Relaxed structures from a DFT study of atomic Si adsorbed on Si-terminated PtSi(011) (axes b < a < c)

They can include metastable forms and reference structures, such as a clean host or a free molecule. Learned potentials proposed many of the starting structures, and made any amorphous part.

A slab (Pt48Si49), relaxed in rev-vdW-DF2 with the first 48 atoms held:
97
Lattice="13.2958 0 0 -5.9615 11.8844 0 0 0 22.5" pbc="T T F"
Si 6.135 1.099 6
Si 12.101 1.52 6
Si 1.321 4.07 6
Si 7.286 4.491 6
Si -3.494 7.041 6
Si 2.472 7.462 6
Si 4.988 10.012 6
Si -2.342 10.433 6
Pt 3.877 0.831 6.859
Pt 8.06 2.352 6.859
Pt -0.938 3.802 6.859
Pt 3.245 5.323 6.859
Pt 7.544 6.773 6.859
Pt -1.569 8.294 6.859
Pt 2.729 9.744 6.859
Pt 6.912 11.265 6.859
Pt 10.164 0.376 7.21
Pt 1.167 1.826 7.21
Pt 5.35 3.347 7.21
Pt 9.648 4.797 7.21
Pt 0.535 6.318 7.21
Pt 4.834 7.768 7.21
Pt -4.279 9.289 7.21
Pt 0.019 10.739 7.21
Si 7.906 0.108 8.069
Si 10.422 2.658 8.069
Si 3.091 3.079 8.069
Si 5.607 5.629 8.069
Si -1.723 6.051 8.069
Si 0.793 8.601 8.069
Si 6.758 9.022 8.069
Si -4.021 11.572 8.069
Si 4.608 0.151 9.099
Si 7.124 2.701 9.099
Si -0.206 3.122 9.099
Si 2.31 5.672 9.099
Si 8.275 6.093 9.099
Si -2.505 8.643 9.099
Si 3.461 9.065 9.099
Si 5.977 11.615 9.099
Pt 0.567 0.984 9.958
Pt 4.866 2.433 9.958
Pt 9.049 3.955 9.958
Pt 0.051 5.405 9.958
Pt 4.234 6.926 9.958
Pt 8.533 8.376 9.958
Pt -0.58 9.897 9.958
Pt 3.719 11.347 9.958
Pt 1.537 7.902 10.247
Pt 6.942 0.468 10.286
Pt 11.173 1.965 10.277
Pt 2.14 3.448 10.267
Pt 6.362 4.943 10.268
Pt -2.68 6.413 10.254
Pt 5.811 9.386 10.262
Pt -3.266 10.88 10.258
Si 2.841 1.302 11.115
Si 8.938 1.651 11.113
Si -1.968 4.274 11.126
Si 4.131 4.611 11.117
Si 6.515 7.244 11.123
Si -0.704 7.586 11.117
Si 1.729 10.203 11.091
Si 7.803 10.553 11.123
Si -0.423 1.229 12.293
Si 5.531 1.679 12.263
Si 8.07 4.224 12.297
Si 0.713 4.61 12.289
Si 3.251 7.173 12.28
Si 9.209 7.607 12.293
Si -1.571 10.155 12.3
Si 4.418 10.556 12.274
Pt 1.548 2.44 13.05
Pt 5.734 3.972 13.047
Pt 10.05 5.437 13.042
Pt 0.922 6.915 13.024
Pt 5.23 8.374 13.046
Pt 0.392 11.408 13.029
Pt 10.553 0.98 13.078
Pt -3.89 9.906 13.054
Pt 3.57 0.452 13.195
Pt 7.852 1.948 13.195
Pt -1.236 3.397 13.205
Pt 3.028 4.883 13.196
Pt 7.256 6.38 13.205
Pt -1.777 7.863 13.24
Pt 2.445 9.347 13.185
Pt 6.706 10.818 13.207
Si 0.178 9.019 14.124
Si 2.722 11.655 14.094
Si 1.301 0.184 14.176
Si 3.826 2.737 14.167
Si 9.786 3.181 14.178
Si -0.991 5.683 14.181
Si 4.971 6.123 14.163
Si 7.499 8.669 14.175
Si 0.981 10.796 15.48

A slab (Pt48Si49), relaxed in rev-vdW-DF2 with the first 48 atoms held:
97
Lattice="13.2958 0 0 -5.9615 11.8844 0 0 0 22.5" pbc="T T F"
Si 6.135 1.099 6
Si 12.101 1.52 6
Si 1.321 4.07 6
Si 7.286 4.491 6
Si -3.494 7.041 6
Si 2.472 7.462 6
Si 4.988 10.012 6
Si -2.342 10.433 6
Pt 3.877 0.831 6.859
Pt 8.06 2.352 6.859
Pt -0.938 3.802 6.859
Pt 3.245 5.323 6.859
Pt 7.544 6.773 6.859
Pt -1.569 8.294 6.859
Pt 2.729 9.744 6.859
Pt 6.912 11.265 6.859
Pt 10.164 0.376 7.21
Pt 1.167 1.826 7.21
Pt 5.35 3.347 7.21
Pt 9.648 4.797 7.21
Pt 0.535 6.318 7.21
Pt 4.834 7.768 7.21
Pt -4.279 9.289 7.21
Pt 0.019 10.739 7.21
Si 7.906 0.108 8.069
Si 10.422 2.658 8.069
Si 3.091 3.079 8.069
Si 5.607 5.629 8.069
Si -1.723 6.051 8.069
Si 0.793 8.601 8.069
Si 6.758 9.022 8.069
Si -4.021 11.572 8.069
Si 4.608 0.151 9.099
Si 7.124 2.701 9.099
Si -0.206 3.122 9.099
Si 2.31 5.672 9.099
Si 8.275 6.093 9.099
Si -2.505 8.643 9.099
Si 3.461 9.065 9.099
Si 5.977 11.615 9.099
Pt 0.567 0.984 9.958
Pt 4.866 2.433 9.958
Pt 9.049 3.955 9.958
Pt 0.051 5.405 9.958
Pt 4.234 6.926 9.958
Pt 8.533 8.376 9.958
Pt -0.58 9.897 9.958
Pt 3.719 11.347 9.958
Pt 6.352 4.931 10.247
Pt 6.954 0.477 10.267
Pt 11.176 1.972 10.267
Pt 2.134 3.442 10.254
Pt -2.671 6.415 10.262
Pt 1.548 7.909 10.258
Pt 5.795 9.381 10.286
Pt -3.27 10.878 10.277
Si 2.846 1.303 11.127
Si 8.945 1.64 11.117
Si -1.967 4.273 11.123
Si 4.11 4.615 11.116
Si 6.543 7.232 11.092
Si -0.678 7.582 11.123
Si 1.694 10.215 11.115
Si 7.791 10.564 11.113
Si -0.412 1.252 12.297
Si 5.527 1.637 12.289
Si 8.065 4.2 12.28
Si 0.727 4.635 12.293
Si 3.243 7.182 12.299
Si 9.232 7.585 12.274
Si -1.57 10.141 12.293
Si 4.384 10.591 12.263
Pt 10.547 1 13.047
Pt 1.568 2.466 13.042
Pt 5.736 3.942 13.023
Pt 10.043 5.402 13.046
Pt 5.207 8.435 13.029
Pt 0.401 11.351 13.049
Pt 0.924 6.934 13.054
Pt -3.89 9.892 13.077
Pt 3.578 0.424 13.205
Pt 7.842 1.91 13.196
Pt -1.226 3.408 13.205
Pt 3.037 4.891 13.24
Pt 7.258 6.375 13.184
Pt -1.776 7.845 13.207
Pt 2.423 9.364 13.194
Pt 6.705 10.86 13.195
Si 4.992 6.045 14.124
Si 7.538 8.683 14.094
Si 1.304 0.209 14.178
Si 3.823 2.71 14.181
Si 9.784 3.151 14.163
Si -0.984 5.697 14.176
Si 0.154 9.096 14.175
Si 2.679 11.649 14.167
Si 5.794 7.824 15.479

A slab (Pt48Si49), relaxed in rev-vdW-DF2 with the first 48 atoms held:
97
Lattice="13.2958 0 0 -5.9615 11.8844 0 0 0 22.5" pbc="T T F"
Si 6.135 1.099 6
Si 12.101 1.52 6
Si 1.321 4.07 6
Si 7.286 4.491 6
Si -3.494 7.041 6
Si 2.472 7.462 6
Si 4.988 10.012 6
Si -2.342 10.433 6
Pt 3.877 0.831 6.859
Pt 8.06 2.352 6.859
Pt -0.938 3.802 6.859
Pt 3.245 5.323 6.859
Pt 7.544 6.773 6.859
Pt -1.569 8.294 6.859
Pt 2.729 9.744 6.859
Pt 6.912 11.265 6.859
Pt 10.164 0.376 7.21
Pt 1.167 1.826 7.21
Pt 5.35 3.347 7.21
Pt 9.648 4.797 7.21
Pt 0.535 6.318 7.21
Pt 4.834 7.768 7.21
Pt -4.279 9.289 7.21
Pt 0.019 10.739 7.21
Si 7.906 0.108 8.069
Si 10.422 2.658 8.069
Si 3.091 3.079 8.069
Si 5.607 5.629 8.069
Si -1.723 6.051 8.069
Si 0.793 8.601 8.069
Si 6.758 9.022 8.069
Si -4.021 11.572 8.069
Si 4.608 0.151 9.099
Si 7.124 2.701 9.099
Si -0.206 3.122 9.099
Si 2.31 5.672 9.099
Si 8.275 6.093 9.099
Si -2.505 8.643 9.099
Si 3.461 9.065 9.099
Si 5.977 11.615 9.099
Pt 0.567 0.984 9.958
Pt 4.866 2.433 9.958
Pt 9.049 3.955 9.958
Pt 0.051 5.405 9.958
Pt 4.234 6.926 9.958
Pt 8.533 8.376 9.958
Pt -0.58 9.897 9.958
Pt 3.719 11.347 9.958
Pt 6.964 0.478 10.282
Pt 11.169 1.971 10.262
Pt 2.133 3.444 10.274
Pt 6.356 4.944 10.264
Pt -2.672 6.412 10.273
Pt 1.55 7.91 10.257
Pt 5.809 9.386 10.264
Pt -3.267 10.878 10.257
Si 2.838 1.296 11.109
Si -1.957 4.268 11.116
Si 4.103 4.641 11.111
Si 6.519 7.244 11.125
Si -0.677 7.577 11.122
Si 1.709 10.21 11.127
Si 7.803 10.549 11.123
Si 8.935 1.644 11.195
Si 5.565 1.605 12.234
Si -0.409 1.216 12.288
Si 8.112 4.193 12.264
Si 0.761 4.609 12.283
Si 3.254 7.154 12.306
Si 9.227 7.584 12.297
Si -1.563 10.119 12.286
Si 4.404 10.556 12.284
Pt 10.549 0.993 13.034
Pt 5.826 3.98 12.961
Pt 0.935 6.917 13.033
Pt 5.233 8.366 13.043
Pt -3.885 9.896 13.031
Pt 0.414 11.314 13.038
Pt 1.556 2.41 13.086
Pt 10.058 5.383 13.063
Pt 3.595 0.421 13.166
Pt -1.187 3.4 13.191
Pt 3.067 4.849 13.242
Pt 7.283 6.387 13.202
Pt -1.773 7.823 13.207
Pt 2.455 9.34 13.206
Pt 6.703 10.812 13.203
Pt 7.816 1.865 13.44
Si 1.316 0.153 14.173
Si 3.827 2.688 14.162
Si 9.847 3.147 14.168
Si -0.948 5.688 14.189
Si 4.99 6.11 14.173
Si 7.508 8.668 14.178
Si 0.166 9.076 14.161
Si 2.75 11.594 14.234
Si 6.111 2.662 15.057

A slab (Pt48Si49), relaxed in rev-vdW-DF2 with the first 48 atoms held:
97
Lattice="13.2958 0 0 -5.9615 11.8844 0 0 0 22.5" pbc="T T F"
Si 6.135 1.099 6
Si 12.101 1.52 6
Si 1.321 4.07 6
Si 7.286 4.491 6
Si -3.494 7.041 6
Si 2.472 7.462 6
Si 4.988 10.012 6
Si -2.342 10.433 6
Pt 3.877 0.831 6.859
Pt 8.06 2.352 6.859
Pt -0.938 3.802 6.859
Pt 3.245 5.323 6.859
Pt 7.544 6.773 6.859
Pt -1.569 8.294 6.859
Pt 2.729 9.744 6.859
Pt 6.912 11.265 6.859
Pt 10.164 0.376 7.21
Pt 1.167 1.826 7.21
Pt 5.35 3.347 7.21
Pt 9.648 4.797 7.21
Pt 0.535 6.318 7.21
Pt 4.834 7.768 7.21
Pt -4.279 9.289 7.21
Pt 0.019 10.739 7.21
Si 7.906 0.108 8.069
Si 10.422 2.658 8.069
Si 3.091 3.079 8.069
Si 5.607 5.629 8.069
Si -1.723 6.051 8.069
Si 0.793 8.601 8.069
Si 6.758 9.022 8.069
Si -4.021 11.572 8.069
Si 4.608 0.151 9.099
Si 7.124 2.701 9.099
Si -0.206 3.122 9.099
Si 2.31 5.672 9.099
Si 8.275 6.093 9.099
Si -2.505 8.643 9.099
Si 3.461 9.065 9.099
Si 5.977 11.615 9.099
Pt 0.567 0.984 9.958
Pt 4.866 2.433 9.958
Pt 9.049 3.955 9.958
Pt 0.051 5.405 9.958
Pt 4.234 6.926 9.958
Pt 8.533 8.376 9.958
Pt -0.58 9.897 9.958
Pt 3.719 11.347 9.958
Pt 6.956 0.474 10.264
Pt 11.176 1.965 10.257
Pt 2.151 3.449 10.281
Pt 6.355 4.943 10.263
Pt -2.681 6.417 10.275
Pt 1.541 7.915 10.266
Pt 5.81 9.384 10.273
Pt -3.264 10.882 10.257
Si 2.856 1.297 11.128
Si 8.95 1.636 11.123
Si -1.974 4.269 11.108
Si 6.525 7.24 11.116
Si -0.71 7.612 11.112
Si 1.703 10.216 11.125
Si 7.806 10.548 11.123
Si 4.122 4.615 11.193
Si 0.751 4.578 12.234
Si -0.415 1.207 12.287
Si 5.554 1.645 12.284
Si 8.073 4.188 12.289
Si 3.3 7.167 12.263
Si 9.245 7.582 12.283
Si -1.556 10.126 12.307
Si 4.415 10.557 12.296
Pt 10.559 0.984 13.033
Pt 1.561 2.402 13.039
Pt 5.736 3.965 13.037
Pt 1.016 6.952 12.968
Pt -3.876 9.89 13.033
Pt 0.421 11.339 13.045
Pt 10.039 5.383 13.088
Pt 5.245 8.356 13.064
Pt 3.605 0.428 13.206
Pt 7.852 1.901 13.203
Pt -1.219 3.395 13.165
Pt 7.297 6.373 13.19
Pt -1.745 7.822 13.243
Pt 2.472 9.362 13.201
Pt 6.711 10.795 13.209
Pt 3.006 4.837 13.436
Si 1.317 0.163 14.159
Si 3.902 2.68 14.234
Si 9.8 3.125 14.172
Si -0.989 5.66 14.161
Si 5.036 6.121 14.167
Si 7.536 8.662 14.19
Si 0.181 9.082 14.175
Si 2.694 11.642 14.182
Si 1.294 5.62 15.057
